Relaxed structures: Cmcm Ta3N5(001) on Pm-3m LaAlO3(110)

2 cells of Ta3N5(001) on 2 of LaAlO3(110), with [100] along [001]; the film is strained by +4.3% and −2.6% in the plane and −0.4% along its normal. The learned potential PET-MAD placed the film on the substrate, for up to three pairs of terminations. DFT then relaxed up to 6 Å on each side of the interface, with the rest of the substrate held and the rest of the film rigid, and the same atoms of each slab alone.

The interface (14 Al, 14 La, 50 N, 42 O and 30 Ta atoms), relaxed in r2SCAN+rVV10:
150
Lattice="3.7748 0 0 0 10.6769 0 0 0 57.6" pbc="T T F"
O 1.888 4.324 6.819
O 1.888 9.662 6.819
O 0.001 2.528 7.719
O 0.001 7.867 7.719
La 0.001 5.275 7.783
La 0.001 10.613 7.783
Al 1.889 2.824 7.893
Al 1.889 8.163 7.893
O 1.889 1.278 9.027
O 1.889 6.617 9.027
O 1.887 3.895 9.345
O 1.887 9.234 9.345
O 0 0.019 10.503
Al 1.888 0.003 10.502
La 3.773 2.647 10.528
Al 1.888 5.342 10.502
O 0 5.357 10.503
La 3.773 7.986 10.528
O 1.888 1.38 11.797
O 1.888 6.718 11.797
O 1.89 4.064 11.911
O 1.89 9.403 11.911
La 0 0 13.179
O 0 2.669 13.179
Al 1.887 2.669 13.179
La 0 5.338 13.179
O 0 8.008 13.179
Al 1.887 8.008 13.179
O 1.887 1.335 14.514
O 1.887 4.004 14.514
O 1.887 6.673 14.514
O 1.887 9.342 14.514
O 0 0 15.848
Al 1.887 0 15.848
La 0 2.669 15.848
O 0 5.338 15.848
Al 1.887 5.338 15.848
La 0 8.008 15.848
O 1.887 1.335 17.183
O 1.887 4.004 17.183
O 1.887 6.673 17.183
O 1.887 9.342 17.183
La 0 0 18.517
O 0 2.669 18.517
Al 1.887 2.669 18.517
La 0 5.338 18.517
O 0 8.008 18.517
Al 1.887 8.008 18.517
O 1.887 4.058 19.786
O 1.889 9.431 19.773
O 1.889 1.396 19.945
O 1.886 6.733 19.93
La 0.006 2.712 21.143
O 3.774 5.311 21.141
La 3.767 7.927 21.109
Al 1.887 0.011 21.203
O 0 0.105 21.265
Al 1.888 5.264 21.295
O 1.898 3.683 22.336
O 1.879 9.266 22.305
O 1.875 6.471 22.723
O 1.901 1.157 23.008
Al 1.866 8.049 23.545
O 3.757 7.992 23.593
Al 1.919 2.799 23.938
La 3.749 10.552 24.01
O 0.041 2.556 24.368
La 0.03 5.569 24.548
O 1.917 4.363 24.843
O 1.859 9.159 24.933
N 1.986 1.943 26.363
N 0.148 7.414 26.43
Ta 0.11 2.757 26.537
Ta 2.198 8.294 26.737
N 0.08 4.575 27.015
N 2.693 9.956 27.347
Ta 2.067 0.883 28.282
N 0.128 1.748 28.293
Ta 0.114 6.131 28.255
N 1.997 6.945 28.326
N 0.114 4.69 29.711
N 1.813 10.065 29.736
N 2.007 2.112 30.109
N 0.077 7.454 30.122
Ta 0.118 2.81 30.333
Ta 1.945 8.158 30.323
Ta 1.977 0.272 31.512
Ta 0.09 5.611 31.512
N 0.089 0.962 31.669
N 1.976 6.3 31.669
N 0.086 3.726 32.128
N 1.974 9.064 32.128
N 1.976 1.411 33.471
Ta 0.09 2.128 33.474
N 0.089 6.749 33.471
Ta 1.977 7.466 33.474
N 0.088 3.726 34.813
N 1.975 9.065 34.813
N 0.089 0.961 35.272
N 1.976 6.3 35.272
Ta 1.976 0.27 35.42
Ta 0.089 5.608 35.42
Ta 0.088 2.834 36.635
Ta 1.975 8.172 36.635
N 1.975 2.142 36.778
N 0.088 7.48 36.778
N 0.09 4.718 37.24
N 1.978 10.057 37.24
Ta 1.974 0.976 38.579
N 0.088 1.695 38.582
Ta 0.087 6.315 38.579
N 1.975 7.034 38.582
N 0.087 4.715 39.923
N 1.974 10.054 39.923
N 1.976 2.139 40.389
N 0.088 7.478 40.389
Ta 0.087 2.834 40.537
Ta 1.975 8.172 40.537
Ta 1.977 0.272 41.738
Ta 0.09 5.611 41.738
N 0.089 0.962 41.895
N 1.976 6.3 41.895
N 0.086 3.726 42.354
N 1.974 9.064 42.354
N 1.976 1.411 43.697
Ta 0.09 2.128 43.7
N 0.089 6.749 43.697
Ta 1.977 7.466 43.7
N 0.088 3.726 45.039
N 1.975 9.065 45.039
N 0.089 0.961 45.499
N 1.976 6.3 45.499
Ta 1.976 0.27 45.647
Ta 0.089 5.608 45.647
Ta 0.088 2.808 46.832
Ta 1.975 8.146 46.832
N 1.975 2.125 47.053
N 0.087 7.463 47.053
N 0.09 4.694 47.435
N 1.978 10.032 47.435
N 0.089 1.556 48.862
N 1.977 6.895 48.862
Ta 1.977 0.742 48.98
Ta 0.09 6.08 48.98
N 0.09 4.489 50.052
N 1.977 9.827 50.052
Ta 0.089 2.684 50.479
Ta 1.976 8.023 50.479
N 1.975 2.058 50.804
N 0.088 7.396 50.804

The strained slab of Cmcm Ta3N5(001) alone (50 N and 30 Ta atoms), relaxed in r2SCAN+rVV10:
80
Lattice="3.7748 0 0 0 10.6769 0 0 0 38.4" pbc="T T F"
N 1.979 2.072 6.966
N 0.091 7.411 6.966
Ta 0.091 2.658 7.287
Ta 1.979 7.996 7.287
N 0.091 4.483 7.691
N 1.978 9.821 7.691
Ta 1.979 0.685 8.815
Ta 0.091 6.024 8.815
N 0.091 1.531 8.895
N 1.979 6.869 8.896
N 0.092 4.677 10.348
N 1.979 10.015 10.348
N 1.978 2.103 10.728
N 0.091 7.441 10.728
Ta 0.09 2.778 10.958
Ta 1.978 8.116 10.958
Ta 1.979 0.257 12.129
Ta 0.092 5.595 12.129
N 0.091 0.947 12.286
N 1.979 6.285 12.286
N 0.088 3.71 12.745
N 1.976 9.049 12.745
N 1.978 1.395 14.088
Ta 0.092 2.113 14.091
N 0.091 6.734 14.088
Ta 1.979 7.451 14.091
N 0.09 3.711 15.43
N 1.977 9.05 15.43
N 0.091 0.946 15.89
N 1.978 6.284 15.89
Ta 1.979 0.255 16.038
Ta 0.091 5.593 16.038
Ta 0.09 2.818 17.253
Ta 1.978 8.157 17.253
N 1.978 2.127 17.396
N 0.09 7.465 17.396
N 0.093 4.703 17.858
N 1.98 10.041 17.858
Ta 1.977 0.961 19.197
N 0.09 1.68 19.199
Ta 0.089 6.3 19.197
N 1.978 7.018 19.199
N 0.089 4.7 20.54
N 1.976 10.038 20.54
N 1.978 2.124 21.007
N 0.09 7.463 21.007
Ta 0.089 2.818 21.155
Ta 1.977 8.157 21.155
Ta 1.979 0.257 22.356
Ta 0.092 5.595 22.356
N 0.091 0.947 22.513
N 1.979 6.285 22.513
N 0.088 3.71 22.971
N 1.976 9.049 22.971
N 1.978 1.395 24.314
Ta 0.092 2.113 24.317
N 0.091 6.734 24.314
Ta 1.979 7.451 24.317
N 0.09 3.711 25.657
N 1.977 9.05 25.657
N 0.091 0.946 26.116
N 1.978 6.284 26.116
Ta 1.979 0.255 26.264
Ta 0.091 5.593 26.264
Ta 0.09 2.792 27.449
Ta 1.978 8.131 27.449
N 1.977 2.11 27.671
N 0.089 7.448 27.671
N 0.092 4.678 28.052
N 1.98 10.017 28.052
N 0.091 1.541 29.48
N 1.979 6.88 29.48
Ta 1.979 0.726 29.597
Ta 0.092 6.065 29.597
N 0.092 4.473 30.67
N 1.98 9.812 30.67
Ta 0.091 2.669 31.096
Ta 1.979 8.007 31.096
N 1.978 2.043 31.422
N 0.09 7.381 31.422
